Relaxed structures from a DFT study of the etch step (*N)2(*NH)SiF + HF(g) + H2O(g) → (*N)(*NH)SiF2 + *NH + H2O(g) (HF breaking the Si-N back bond (to *N), with H2O as the proton's relay) on β-Si3N4(0001) with 6.0 OH and 6.0 NH per nm²

They can include metastable forms and reference structures, such as a clean host or a free molecule. Learned potentials proposed many of the starting structures, and made any amorphous part.

A slab (F2H36N60O8Si45), relaxed in r2SCAN+rVV10 with the first 60 atoms held:
151
Lattice="13.1581 0 0 -6.5791 11.3953 0 0 0 25" pbc="T T F"
H 10.907 0.976 6
H 6.859 1.361 6
H 1.971 1.461 6
H 4.328 4.775 6
H 0.28 5.159 6
H 8.55 5.26 6
H -2.251 8.573 6
H 6.859 8.958 6
H 1.971 9.058 6
H 4.546 1.866 6.36
H -0.657 2.727 6.36
H 9.269 3.005 6.359
H -2.033 5.664 6.36
H 5.922 6.525 6.36
H 2.689 6.803 6.359
H 4.546 9.463 6.36
H -0.657 10.323 6.36
H -3.89 10.602 6.359
N 8.772 0 7.197
Si 10.487 0.212 7.197
Si 7.731 1.379 7.197
Si 1.52 2.207 7.197
N -0.203 2.392 7.197
N 4.609 2.426 7.197
N 8.752 2.779 7.197
N 2.193 3.798 7.197
Si 3.908 4.011 7.197
Si 1.152 5.177 7.197
Si 8.099 6.006 7.197
N -1.97 6.225 7.197
N 6.376 6.191 7.197
N 2.173 6.577 7.197
N -4.386 7.597 7.197
Si -2.672 7.809 7.197
Si 7.731 8.975 7.197
Si 1.52 9.804 7.197
N -0.203 9.989 7.197
N 4.609 10.023 7.197
N -4.406 10.375 7.197
N 4.386 0 8.649
N 10.985 1.02 8.649
N 1.97 1.372 8.649
N 6.783 1.406 8.649
Si 5.059 1.591 8.649
Si -1.152 2.42 8.649
Si 9.251 3.586 8.649
N -2.193 3.799 8.649
N 4.406 4.818 8.649
N 0.203 5.205 8.649
N 8.549 5.171 8.649
Si -1.52 5.389 8.649
Si 5.427 6.218 8.649
Si 2.672 7.384 8.649
N 4.386 7.597 8.649
N -2.173 8.617 8.649
N 1.97 8.969 8.649
N 6.782 9.003 8.649
Si 5.059 9.188 8.649
Si -1.152 10.017 8.649
Si -3.908 11.183 8.649
N 8.778 0.008 10.128
Si 10.501 0.211 10.111
Si 7.739 1.395 10.096
Si 1.51 2.214 10.082
N -0.215 2.396 10.115
N 4.631 2.422 10.095
N 8.769 2.788 10.097
N 2.191 3.804 10.146
Si 3.911 4 10.104
Si 1.158 5.195 10.107
Si 8.08 5.995 10.102
N -1.967 6.202 10.098
N 6.35 6.17 10.106
N 2.186 6.594 10.096
N 8.77 7.581 10.117
Si -2.668 7.789 10.097
Si 7.742 8.971 10.094
Si 1.507 9.814 10.094
N -0.218 9.991 10.101
N 4.62 10.015 10.101
N -4.387 10.361 10.087
N 2.054 1.342 11.422
N 6.793 1.436 11.549
Si 2.683 7.421 11.542
N 1.95 8.982 11.542
N 6.802 8.998 11.54
Si -3.895 11.159 11.548
N 11.004 1.005 11.583
Si 5.069 1.579 11.552
Si -1.11 2.405 11.608
Si 9.261 3.598 11.556
N 4.37 4.795 11.576
N 8.52 5.16 11.55
N 0.218 5.251 11.564
Si -1.51 5.38 11.565
Si 5.403 6.193 11.569
N 4.398 7.602 11.644
N -2.167 8.581 11.55
Si 5.094 9.184 11.556
Si -1.162 9.984 11.568
N -2.179 3.786 11.653
N -2.173 11.379 11.67
H 2.476 1.974 12.086
N 4.486 2.437 12.939
N 2.22 6.572 12.949
N -4.425 10.317 12.929
Si 10.45 0.197 13.005
Si 7.722 1.358 13.006
N 8.762 2.723 12.96
Si 1.121 5.275 13.047
Si 8.108 6.004 13.016
N -2.047 6.235 12.958
N 6.401 6.203 12.973
Si -2.71 7.823 13.023
Si 7.73 8.955 13.015
Si 1.529 9.798 13.014
N -0.168 9.982 12.975
N 4.562 10.031 12.965
N -0.226 2.371 13.09
Si 3.835 4.026 13.052
N 8.755 7.583 13.144
N 2.173 11.385 13.143
N 2.12 3.882 13.326
H 4.075 1.793 13.609
H 9.529 2.653 13.624
H -2.505 5.61 13.622
H 2.983 6.478 13.617
H 6.107 6.926 13.63
H 4.116 9.393 13.623
H -0.493 10.672 13.651
H -0.947 2.19 13.796
H -3.913 10.537 13.774
Si 1.172 2.635 14.001
F 2.15 1.392 14.248
H 8.426 4.218 14.232
H 5.3 5.173 14.202
H -0.646 5.905 14.164
O 10.903 1.063 14.342
O 6.746 1.336 14.317
H 6.03 1.986 14.267
O 4.388 4.86 14.339
O 8.62 5.165 14.32
O 0.162 5.393 14.347
H 1.875 8.053 14.302
O -2.23 8.64 14.346
H -1.308 8.927 14.29
O 6.749 8.909 14.32
O 2.072 9.002 14.334
H 6.065 9.593 14.277
H 10.436 0.839 15.152
F 0.673 2.881 15.48

A slab (F2H36N60O8Si45), relaxed in r2SCAN+rVV10 with the first 60 atoms held:
151
Lattice="13.1581 0 0 -6.5791 11.3953 0 0 0 25" pbc="T T F"
H 10.907 0.976 6
H 6.859 1.361 6
H 1.971 1.461 6
H 4.328 4.775 6
H 0.28 5.159 6
H 8.55 5.26 6
H -2.251 8.573 6
H 6.859 8.958 6
H 1.971 9.058 6
H 4.546 1.866 6.36
H -0.657 2.727 6.36
H 9.268 3.005 6.359
H -2.033 5.664 6.36
H 5.922 6.525 6.36
H 2.69 6.803 6.359
H 4.546 9.463 6.36
H -0.657 10.323 6.36
H -3.89 10.602 6.359
N 8.772 0 7.197
Si 10.487 0.212 7.197
Si 7.731 1.378 7.197
Si 1.52 2.207 7.197
N -0.203 2.392 7.197
N 4.609 2.426 7.197
N 8.752 2.779 7.197
N 2.193 3.798 7.197
Si 3.908 4.011 7.197
Si 1.152 5.177 7.197
Si 8.099 6.006 7.197
N -1.97 6.225 7.197
N 6.376 6.19 7.197
N 2.173 6.577 7.197
N -4.386 7.597 7.197
Si -2.672 7.809 7.197
Si 7.731 8.975 7.197
Si 1.52 9.804 7.197
N -0.203 9.989 7.197
N 4.609 10.023 7.197
N -4.406 10.375 7.197
N 4.386 0 8.649
N 10.985 1.02 8.649
N 1.97 1.372 8.649
N 6.782 1.406 8.649
Si 5.059 1.591 8.649
Si -1.152 2.42 8.649
Si 9.251 3.586 8.649
N -2.193 3.798 8.649
N 4.406 4.818 8.649
N 0.203 5.205 8.649
N 8.549 5.171 8.649
Si -1.52 5.39 8.649
Si 5.427 6.218 8.649
Si 2.672 7.384 8.649
N 4.386 7.597 8.649
N -2.173 8.617 8.649
N 1.97 8.969 8.649
N 6.782 9.003 8.649
Si 5.059 9.188 8.649
Si -1.152 10.017 8.649
Si -3.908 11.183 8.649
N 8.773 0.013 10.13
Si 10.496 0.214 10.109
Si 7.732 1.4 10.101
Si 1.509 2.211 10.095
N -0.22 2.413 10.121
N 4.597 2.411 10.093
N 8.769 2.791 10.101
N 2.184 3.805 10.139
Si 3.901 4.001 10.103
Si 1.155 5.197 10.109
Si 8.077 5.992 10.102
N -1.969 6.205 10.098
N 6.348 6.17 10.106
N 2.185 6.596 10.098
N 8.768 7.573 10.118
Si -2.673 7.793 10.096
Si 7.746 8.964 10.089
Si 1.506 9.817 10.093
N -0.218 9.992 10.099
N 4.616 10.02 10.099
N -4.346 10.319 10.071
N 1.944 1.281 11.448
N 6.777 1.452 11.546
Si 2.683 7.431 11.541
N -2.171 8.588 11.548
N 1.947 8.99 11.543
N 6.801 9.008 11.535
Si -3.889 11.145 11.532
N 10.996 1.014 11.581
Si 5.047 1.592 11.558
Si -1.129 2.421 11.604
Si 9.252 3.602 11.563
N 4.366 4.796 11.571
N 8.518 5.163 11.553
N 0.215 5.26 11.569
Si -1.513 5.393 11.568
Si 5.4 6.192 11.568
N 4.399 7.606 11.642
Si 5.092 9.188 11.552
Si -1.167 9.991 11.56
N -2.182 11.387 11.647
N -2.184 3.797 11.669
H 1.158 1.234 12.093
N -4.444 10.337 12.927
Si 10.431 0.202 12.997
Si 7.701 1.37 13.009
N 4.481 2.435 12.955
N 8.749 2.73 12.965
Si 3.824 4.02 13.043
Si 8.106 6.012 13.015
N -2.053 6.247 12.96
N 6.401 6.201 12.97
N 2.219 6.598 12.956
Si -2.715 7.835 13.022
Si 7.724 8.963 13.012
Si 1.518 9.807 13.013
N -0.179 9.994 12.97
N 4.552 10.039 12.959
N 8.737 0.001 13.143
N -0.185 2.307 13.06
Si 1.119 5.305 13.053
N 8.75 7.594 13.141
N 2.113 3.92 13.336
H 3.946 1.789 13.531
H 9.513 2.663 13.634
H -2.51 5.621 13.623
H 2.991 6.48 13.61
H 6.097 6.912 13.635
H 4.105 9.4 13.616
H -0.501 10.688 13.644
H -0.868 1.987 13.758
H -3.923 10.556 13.768
Si 1.188 2.673 14.002
H 5.95 1.939 14.202
H 5.296 5.152 14.211
H -0.66 5.929 14.154
O 10.908 1.074 14.323
O 6.715 1.345 14.308
F 2.144 1.423 14.292
H 8.413 4.239 14.257
O 4.373 4.87 14.326
O 8.623 5.183 14.324
O 0.148 5.418 14.343
H 1.882 8.064 14.294
O -2.242 8.657 14.344
H -1.32 8.945 14.293
O 6.741 8.916 14.316
O 2.06 9.016 14.336
H 6.054 9.597 14.273
H 10.498 0.838 15.159
F 0.633 2.921 15.462

A slab (F2H36N60O8Si45), relaxed in r2SCAN+rVV10 with the first 60 atoms held:
151
Lattice="13.1581 0 0 -6.5791 11.3953 0 0 0 25" pbc="T T F"
H 10.907 0.976 6
H 6.859 1.361 6
H 1.971 1.461 6
H 4.328 4.775 6
H 0.28 5.159 6
H 8.55 5.26 6
H -2.251 8.573 6
H 6.859 8.958 6
H 1.971 9.058 6
H 4.546 1.866 6.36
H -0.657 2.727 6.36
H 9.269 3.005 6.359
H -2.033 5.664 6.36
H 5.922 6.525 6.36
H 2.689 6.803 6.359
H 4.546 9.463 6.36
H -0.657 10.323 6.36
H -3.89 10.602 6.359
N 8.772 0 7.197
Si 10.487 0.212 7.197
Si 7.731 1.379 7.197
Si 1.52 2.207 7.197
N -0.203 2.392 7.197
N 4.609 2.426 7.197
N 8.752 2.779 7.197
N 2.193 3.798 7.197
Si 3.908 4.011 7.197
Si 1.152 5.177 7.197
Si 8.099 6.006 7.197
N -1.97 6.225 7.197
N 6.376 6.191 7.197
N 2.173 6.577 7.197
N -4.386 7.597 7.197
Si -2.672 7.809 7.197
Si 7.731 8.975 7.197
Si 1.52 9.804 7.197
N -0.203 9.989 7.197
N 4.609 10.023 7.197
N -4.406 10.375 7.197
N 4.386 0 8.649
N 10.985 1.02 8.649
N 1.97 1.372 8.649
N 6.783 1.406 8.649
Si 5.059 1.591 8.649
Si -1.152 2.42 8.649
Si 9.251 3.586 8.649
N -2.193 3.799 8.649
N 4.406 4.818 8.649
N 0.203 5.205 8.649
N 8.549 5.171 8.649
Si -1.52 5.389 8.649
Si 5.427 6.218 8.649
Si 2.672 7.384 8.649
N 4.386 7.597 8.649
N -2.173 8.617 8.649
N 1.97 8.969 8.649
N 6.782 9.003 8.649
Si 5.059 9.188 8.649
Si -1.152 10.017 8.649
Si -3.908 11.183 8.649
N 8.776 0.011 10.114
Si 10.498 0.202 10.102
Si 7.741 1.397 10.096
Si 1.488 2.187 10.136
N -0.233 2.411 10.106
N 4.601 2.408 10.094
N 8.762 2.797 10.098
Si 3.909 3.998 10.107
Si 1.161 5.184 10.107
Si 8.08 6.004 10.097
N -1.96 6.213 10.095
N 6.356 6.195 10.097
N 2.192 6.585 10.099
N 8.774 7.586 10.122
Si -2.665 7.797 10.096
Si 7.739 8.97 10.096
Si 1.511 9.82 10.088
N -0.212 9.996 10.089
N 4.623 10.013 10.1
N -4.353 10.334 10.068
N 2.189 3.779 10.179
N 6.796 1.451 11.543
Si 5.079 1.588 11.55
N 8.504 5.178 11.55
Si 2.672 7.437 11.544
N -2.14 8.581 11.546
N 1.941 8.994 11.536
Si -3.852 11.114 11.523
N 10.995 1.009 11.554
N 1.854 1.224 11.556
Si -1.213 2.451 11.552
Si 9.223 3.616 11.562
N 10.938 3.833 11.644
N 4.413 4.801 11.561
N 0.228 5.246 11.563
Si -1.5 5.405 11.562
Si 5.416 6.217 11.561
N 4.393 7.61 11.647
N 6.815 9.04 11.556
Si 5.088 9.2 11.574
Si -1.143 9.99 11.554
N -2.162 11.391 11.623
N 4.522 2.421 12.947
N -0.215 2.508 12.948
N -4.279 10.256 12.927
Si 10.454 0.229 13.022
Si 1.03 1.376 13.04
Si 7.716 1.374 13.016
N 8.745 2.748 12.97
Si 3.944 4.036 13.047
Si 1.161 5.241 13.033
Si 8.115 6.021 13.018
N -2.01 6.242 12.975
N 6.418 6.243 12.959
N 2.169 6.62 12.965
Si -2.679 7.825 13.022
Si 7.761 8.961 13.023
Si 1.538 9.83 13.01
N -0.165 10.015 12.965
N 4.507 10.033 12.957
N 8.753 0.018 13.13
N -4.372 7.588 13.146
N 2.255 3.963 13.34
F 0.131 0.101 13.402
H 3.978 1.801 13.54
H -0.277 3.328 13.541
H 9.519 2.637 13.626
H -2.506 5.62 13.614
H 2.952 6.503 13.607
H 6.103 6.943 13.63
H 4.06 9.407 13.623
H -0.478 10.724 13.628
H -3.579 10.261 13.662
H 5.962 1.937 14.201
H 8.445 4.229 14.234
H 5.447 5.12 14.248
H -0.612 5.756 14.216
O 10.829 1.13 14.33
O 6.718 1.335 14.305
F 1.968 1.461 14.326
H 11.71 1.524 14.287
H 2.082 3.565 14.258
O 0.158 5.169 14.322
O 8.627 5.18 14.318
H 1.866 8.069 14.256
O -2.198 8.664 14.334
O 6.782 8.901 14.324
H -1.279 8.967 14.259
O 2.052 9.018 14.329
H 6.108 9.594 14.322
O 4.529 4.825 14.351
